Relaxed surfaces of SrBeF4 (Pnma)

Miller indices refer to the conventional cell with roughly a = 8.4 Å, b = 5.2 Å, c = 6.8 Å. A slab's termination, or an adsorbate's site, needn't be the most stable one. Unless it was free, the lattice is the bulk crystal's, which may come from another functional.

A (210) slab (16 Be, 64 F and 16 Sr atoms), relaxed in r2SCAN with the first 40 atoms held:
96
Lattice="6.7063 0 0 0 13.3166 0 0 0 28.2913" pbc="T T F"
F 2.137 5.39 12.043
F 1.216 12.048 12.043
Be 4.596 0.471 12.066
F 0.185 3.838 12.113
Sr 4.4 3.855 12.135
Be 5.463 7.129 12.066
F 3.168 10.496 12.113
Sr 5.659 10.513 12.135
Sr 1.047 1.145 12.904
F 3.538 1.162 12.926
Sr 2.306 7.803 12.904
F 6.521 7.821 12.926
Be 1.243 4.529 12.973
F 4.569 6.268 12.996
Be 2.11 11.188 12.973
F 5.49 12.927 12.996
F 2.137 3.437 13.615
F 1.216 10.095 13.615
F 0.714 5.426 14.087
F 2.639 12.084 14.087
F 5.993 2.191 14.204
F 4.067 8.849 14.204
F 4.569 4.18 14.677
F 5.49 10.838 14.677
F 2.137 1.349 15.295
Be 5.463 3.088 15.318
F 1.216 8.007 15.295
Be 4.596 9.746 15.318
F 3.168 6.455 15.366
Sr 5.659 6.472 15.387
F 0.185 13.113 15.366
Sr 4.4 13.13 15.387
Be 1.243 0.488 16.225
F 4.569 2.227 16.248
Sr 2.306 3.762 16.156
F 6.521 3.779 16.178
Be 2.11 7.146 16.225
F 5.49 8.885 16.248
Sr 1.047 10.42 16.156
F 3.538 10.437 16.178
F 4.655 3.247 7.59
F 5.404 9.905 7.59
F 5.603 5.625 8.189
F 4.456 12.283 8.189
Be 4.611 4.46 8.502
Be 5.448 11.118 8.502
F 0.861 2.692 8.837
F 3.243 5.152 8.783
F 2.492 9.351 8.837
F 0.11 11.811 8.783
F 2.967 1.147 8.876
Sr 5.379 1.313 8.911
F 0.386 7.805 8.876
Sr 4.68 7.971 8.911
Be 1.904 1.893 9.67
Sr 0.951 5.094 9.655
Be 1.45 8.551 9.67
Sr 2.403 11.752 9.655
F 5.189 3.832 9.862
F 4.87 10.491 9.862
F 1.086 0.762 10.384
F 2.267 7.42 10.384
F 2.503 2.858 10.735
F 0.85 9.516 10.735
F 5.957 6.259 10.933
F 4.102 12.918 10.933
F 5.455 1.601 11.432
F 4.604 8.26 11.432
F 1.251 6.015 16.86
F 2.102 12.674 16.86
F 0.749 1.358 17.358
F 2.604 8.016 17.358
F 4.203 4.759 17.556
F 5.857 11.418 17.556
F 4.439 0.197 17.907
F 5.62 6.855 17.907
F 1.517 3.785 18.429
F 1.836 10.443 18.429
Sr 5.756 2.523 18.636
Be 4.803 5.724 18.621
Sr 4.304 9.182 18.636
Be 5.257 12.382 18.621
Sr 1.327 6.304 19.38
F 3.739 6.47 19.415
Sr 2.026 12.962 19.38
F 6.32 13.128 19.415
F 3.463 2.464 19.509
F 5.845 4.924 19.454
F 6.597 9.123 19.509
F 4.214 11.583 19.454
Be 2.095 3.157 19.789
Be 1.258 9.816 19.789
F 1.103 1.992 20.102
F 2.25 8.65 20.102
F 2.051 4.37 20.702
F 1.302 11.028 20.702

A (110) slab (12 Be, 48 F and 12 Sr atoms), relaxed in r2SCAN with the first 32 atoms held:
72
Lattice="6.7063 0 0 0 9.8286 0 0 0 29.2272" pbc="T T F"
F 1.216 3.826 12.032
Sr 2.306 1.429 12.12
F 6.521 1.452 12.135
F 2.137 8.695 12.106
F 4.569 0.01 12.715
F 0.185 7.253 12.686
Sr 4.4 7.277 12.701
F 5.49 4.879 12.789
F 4.067 2.846 13.001
Be 1.243 8.19 13.268
Be 4.596 4.06 13.756
F 0.714 9.405 14.023
F 2.137 7.372 14.236
F 1.216 2.412 14.309
Sr 1.047 4.974 14.324
F 3.538 4.997 14.338
F 3.168 0.97 14.889
Sr 5.659 0.993 14.904
F 5.49 3.556 14.918
F 4.569 8.424 14.992
F 5.993 6.391 15.204
Be 2.11 1.907 15.471
Be 5.463 7.606 15.959
F 2.639 3.122 16.226
F 1.216 1.088 16.439
F 2.137 5.957 16.512
Sr 2.306 8.519 16.527
F 6.521 8.543 16.541
F 0.185 4.515 17.092
Sr 4.4 4.539 17.107
F 4.569 7.101 17.121
F 5.49 2.141 17.195
F 2.547 1.167 7.817
F 0.057 0.419 8.219
F 5.791 7.522 8.423
F 4.851 5.11 8.601
Sr 4.438 9.644 8.593
Be 1.365 1.02 8.796
Be 4.791 6.518 9.101
F 3.44 7.352 9.146
F 0.965 2.191 9.726
F 2.052 9.769 9.81
F 1.102 5.095 9.902
Sr 1.008 7.529 10.091
Sr 5.748 3.743 10.479
F 4.559 1.354 10.552
F 3.285 3.791 10.62
F 5.337 6.42 10.592
F 5.879 9.121 10.759
Be 2.106 4.639 11.002
Be 5.455 0.541 11.553
F 2.53 5.981 11.71
F 4.176 9.815 17.518
Be 1.251 5.426 17.674
Be 4.6 1.328 18.226
F 0.827 6.675 18.468
F 3.421 2.176 18.607
F 1.369 9.376 18.635
Sr 0.958 2.224 18.749
F 2.148 4.614 18.675
Sr 5.699 8.267 19.136
F 5.604 0.872 19.325
F 4.654 6.027 19.417
F 5.741 3.776 19.501
F 3.267 8.444 20.081
Be 1.915 9.278 20.126
Be 5.341 4.948 20.432
F 1.855 0.857 20.626
Sr 2.269 6.152 20.635
F 0.916 8.274 20.804
F 6.649 5.548 21.008
F 4.159 4.8 21.41

A (211) slab (16 Be, 64 F and 16 Sr atoms), relaxed in r2SCAN with the first 40 atoms held:
96
Lattice="8.4785 0 0 -2.1305 11.7063 0 0 0 27.6738" pbc="T T F"
Sr 0.035 5.881 11.714
F 0.125 1.321 11.928
Be 1.777 8.787 11.861
F -1.717 10.284 11.919
F -1.358 7.826 12.115
Be 7.767 2.562 12.239
F 4.316 4.035 12.321
Sr 4.204 11.195 12.263
F 6.293 2.118 12.427
Be 2.842 3.592 12.508
Sr 4.274 6.665 12.485
F 1.358 10.034 12.633
F 2.005 4.832 12.82
F 1.717 7.576 12.829
Be 6.702 9.073 12.887
Sr 2.096 0.272 13.034
F 5.227 8.894 13.333
F -0.293 3.355 13.473
F 6.244 5.577 13.552
F 2.782 2.645 13.735
F 4.653 0.632 13.939
F -0.94 9.406 14.122
F 5.597 11.629 14.201
F 0.077 6.09 14.341
Sr 5.339 3.005 14.64
Be 7.081 5.91 14.787
F 3.587 7.407 14.845
F 3.299 10.151 14.854
F 3.947 4.95 15.041
F 1.142 1.159 15.247
Sr 1.031 8.318 15.189
Be 2.463 11.391 15.165
Be 8.146 0.716 15.435
Sr 1.1 3.789 15.411
F 0.988 10.948 15.353
F 6.662 7.157 15.559
F 7.31 1.956 15.746
F 7.022 4.7 15.755
Be 3.528 6.197 15.813
Sr 5.27 9.102 15.96
F 4.196 10.857 7.779
F 2.378 6.673 8.21
F -1.844 11.59 8.434
F 6.099 5.129 8.521
Be 5.094 11.59 8.751
F 3.374 1.497 8.919
Sr 3.179 8.829 8.917
F 1.358 10.556 8.865
F 3.368 4.366 8.999
F 6.949 1.378 9.173
F 5.345 7.687 9.164
Be 2.419 5.551 9.265
Be 6.219 6.362 9.391
Sr 1.023 2.251 9.48
F -0.845 6.987 9.509
F 1.062 4.826 9.6
Be 3.479 0.166 9.691
Sr -1.069 9.496 9.671
Sr 5.239 3.263 9.94
F 5.016 10.589 10.011
F 2.125 0.055 10.513
F 2.845 6.321 10.58
F 0.996 8.535 10.586
F 4.638 0.301 10.705
F 5.873 5.761 10.826
F 7.765 3.481 10.981
F 2.452 2.724 11.319
F 3.287 8.965 11.428
F 2.017 6.018 16.246
F 4.983 0.554 16.355
F 6.018 11.502 16.693
F -0.569 9.223 16.848
F 2.797 2.977 16.969
F 4.308 6.449 17.088
F 2.459 8.662 17.094
F 5.31 3.222 17.161
Sr 2.196 0.014 17.733
F 0.289 4.394 17.663
Be 3.956 3.111 17.983
Sr 6.373 5.487 18.003
F 4.243 10.157 18.074
Sr 6.412 1.027 18.194
F 6.15 7.997 18.164
Be -0.915 8.621 18.283
Be 2.886 9.432 18.409
F 0.486 1.899 18.501
F -0.041 7.296 18.51
F 1.936 10.618 18.674
F 4.061 1.78 18.754
F 3.946 4.428 18.808
Sr 2.125 6.155 18.757
Be 0.21 3.394 18.923
F 7.148 3.394 19.24
F -0.795 9.855 19.153
F 2.927 8.31 19.464
F 1.109 4.126 19.895

A (111) slab (12 Be, 48 F and 12 Sr atoms), relaxed in r2SCAN with the first 28 atoms held:
72
Lattice="8.4785 0 0 3.174 9.302 0 0 0 26.3786" pbc="T T F"
F 7.31 5.679 11.219
Be 8.146 4.404 11.314
Be 4.593 3.341 11.382
F 5.43 2.065 11.477
F 3.119 2.979 11.7
F 3.07 6.616 11.68
F 5.012 4.481 12.304
F 5.382 7.351 12.267
F 8.892 8.76 12.332
Sr 3.161 0.431 12.372
Be 3.907 7.321 12.747
F 8.087 3.891 12.776
Sr 7.4 1.417 12.857
F 3.488 8.747 13.088
F 9.251 6.489 13.291
Sr 2.165 4.517 13.522
F 1.479 2.044 13.602
Be 8.832 7.916 13.631
Sr 6.404 5.503 14.007
F 3.848 6.476 14.047
F 4.554 1.453 14.075
F 7.358 7.885 14.111
F 6.447 2.955 14.679
F 9.669 8.62 14.698
F 4.136 3.869 14.902
Be 4.972 2.594 14.996
Be 1.419 1.531 15.065
F 2.256 0.255 15.159
F 9.101 4.052 7.588
F 6.558 4.18 7.819
Be 7.898 4.786 7.967
F 6.202 8.139 8.076
F 8.664 1.38 8.575
F 8.687 8.928 8.588
F 8.013 6.055 8.692
F 3.732 1.312 8.8
Be 7.123 9.022 8.859
Sr 6.224 1.974 8.959
F 2.871 5.604 9.089
Sr 2.145 3.24 9.285
F 3.712 8.272 9.521
Be 0.355 0.454 9.788
Sr 5.271 6.443 9.752
F 4.692 3.784 9.89
Sr 9.753 7.204 10.154
F 7.764 3.309 10.32
F 6.959 8.543 10.343
F 7.432 0.483 10.537
F 1.408 1.104 10.723
F 9.635 4.743 11.038
F 8.409 1.191 15.341
F 8.157 4.83 15.655
F 2.134 5.451 15.841
F 5.781 6.693 16.036
F 1.802 2.625 16.058
Sr 2.986 8.032 16.225
F 4.874 2.15 16.488
Be 9.211 5.48 16.591
Sr 7.468 8.794 16.626
F 9.028 6.965 16.858
Sr 7.42 2.694 17.094
F 6.694 0.331 17.29
Sr 3.342 3.961 17.42
Be 5.617 6.214 17.52
F 5.833 4.622 17.578
F 4.727 9.181 17.687
F 9.38 4.554 17.803
F 4.052 6.308 17.791
F 6.538 7.097 18.303
Be 1.667 1.148 18.411
F 3.008 1.754 18.56
F 8.943 1.882 18.79
